Relaxed structures: P-3m1 MgBr2(0001) on P-3m1 Mg3Sb2(0001)

4 cells of MgBr2(0001) on 3 of Mg3Sb2(0001), with [2-1-10] along [1-100]; the film is strained by +3.3% and +3.3% in the plane and −2.2% along its normal. The learned potential PET-MAD placed the film on the substrate, for up to three pairs of terminations. DFT then relaxed up to 6 Å on each side of the interface, with the rest of the substrate held and the rest of the film rigid, and the same atoms of each slab alone.

The interface (24 Br, 48 Mg and 24 Sb atoms), relaxed in r2SCAN+rVV10:
96
Lattice="0 7.8965 0 -6.8386 -3.9483 0 0 0 60.48" pbc="T T F"
Mg -4.561 -2.626 7.854
Mg -2.282 1.322 7.854
Mg -0.002 5.27 7.854
Sb -2.281 -1.31 8.566
Sb -4.561 2.638 8.566
Sb -0.002 2.638 8.566
Mg -4.551 0.003 10.302
Mg -6.831 3.952 10.302
Mg -2.272 3.952 10.302
Sb -6.838 1.315 11.891
Sb -2.279 1.315 11.891
Sb -4.558 5.263 11.891
Mg -2.28 -1.316 12.897
Mg -4.559 2.632 12.897
Mg 0 2.632 12.897
Mg -4.559 -2.632 14.814
Mg -2.28 1.316 14.814
Mg 0 5.264 14.814
Sb -2.28 -1.316 15.82
Sb -4.559 2.632 15.82
Sb 0 2.632 15.82
Mg -4.559 0 17.457
Mg 0 0 17.457
Mg -2.28 3.948 17.457
Sb -4.559 -2.632 19.095
Sb -2.28 1.316 19.095
Sb 0 5.264 19.095
Mg -2.28 -1.316 20.1
Mg -4.559 2.632 20.1
Mg 0 2.632 20.1
Mg -4.559 -2.632 22.017
Mg -2.28 1.316 22.017
Mg 0 5.264 22.017
Sb -2.28 -1.316 23.023
Sb -4.559 2.632 23.023
Sb 0 2.632 23.023
Mg -4.559 0 24.66
Mg 0 0 24.66
Mg -2.28 3.948 24.66
Sb -4.559 -2.632 26.298
Sb -2.28 1.316 26.298
Sb 0 5.264 26.298
Mg -2.28 -1.316 27.303
Mg -4.559 2.632 27.303
Mg 0 2.632 27.303
Mg -4.559 -2.632 29.221
Mg -2.28 1.316 29.221
Mg 0 5.264 29.221
Sb -2.276 6.58 30.124
Sb -4.56 2.631 30.25
Sb -0.002 2.634 30.274
Mg -4.333 -0.096 31.844
Mg -2.346 4.179 31.87
Mg -0.182 7.756 31.883
Sb -2.311 1.19 33.635
Sb -4.487 5.302 33.626
Mg -0.023 2.645 33.713
Sb -0.16 5.35 33.654
Mg -4.589 2.613 33.952
Mg -2.343 -1.311 34.728
Br -6.094 -3.236 37.548
Br -2.644 -1.246 37.548
Br -6.05 0.722 37.571
Br -2.676 2.723 37.552
Mg -3.816 0.771 39.027
Mg -0.379 2.702 38.995
Mg -3.825 4.643 39.01
Mg -0.34 6.649 39.022
Br -4.919 -1.256 40.451
Br -1.532 0.727 40.454
Br -4.942 2.711 40.507
Br -1.522 4.689 40.452
Br -6.083 -3.214 43.689
Br -2.664 -1.24 43.689
Br -6.083 0.734 43.689
Br -2.664 2.708 43.689
Mg -3.803 0.734 45.141
Mg -0.384 2.709 45.141
Mg -3.803 4.683 45.141
Mg -0.384 6.657 45.141
Br -4.943 -1.24 46.593
Br -1.524 0.734 46.593
Br -4.943 2.708 46.593
Br -1.524 4.683 46.593
Br -6.087 -3.219 49.838
Br -2.668 -1.244 49.838
Br -6.087 0.73 49.838
Br -2.668 2.704 49.838
Mg -3.811 0.73 51.29
Mg -0.391 2.704 51.29
Mg -3.811 4.678 51.29
Mg -0.391 6.652 51.29
Br -4.947 -1.244 52.751
Br -1.528 0.73 52.751
Br -4.947 2.704 52.751
Br -1.528 4.679 52.751

The strained slab of P-3m1 MgBr2(0001) alone (24 Br and 12 Mg atoms), relaxed in r2SCAN+rVV10:
36
Lattice="0 7.8965 0 -6.8386 -3.9483 0 0 0 28.8" pbc="T T F"
Br -6.092 -3.201 6.798
Br -2.672 -1.226 6.799
Br -6.092 0.747 6.798
Br -2.673 2.722 6.798
Mg -3.813 0.751 8.259
Mg -0.394 2.725 8.259
Mg -3.813 4.699 8.259
Mg -0.394 6.673 8.259
Br -4.953 -1.225 9.712
Br -1.533 0.748 9.71
Br -4.952 2.723 9.71
Br -1.533 4.696 9.711
Br -6.092 -3.203 12.94
Br -2.672 -1.229 12.94
Br -6.092 0.745 12.94
Br -2.672 2.72 12.94
Mg -3.812 0.746 14.392
Mg -0.392 2.72 14.392
Mg -3.812 4.694 14.392
Mg -0.392 6.668 14.392
Br -4.952 -1.229 15.844
Br -1.532 0.746 15.844
Br -4.952 2.72 15.844
Br -1.532 4.694 15.844
Br -6.096 -3.207 19.089
Br -2.677 -1.233 19.089
Br -6.096 0.741 19.089
Br -2.677 2.715 19.089
Mg -3.819 0.741 20.541
Mg -0.4 2.715 20.541
Mg -3.819 4.689 20.541
Mg -0.4 6.663 20.541
Br -4.956 -1.233 22.002
Br -1.537 0.741 22.002
Br -4.956 2.716 22.002
Br -1.537 4.69 22.002
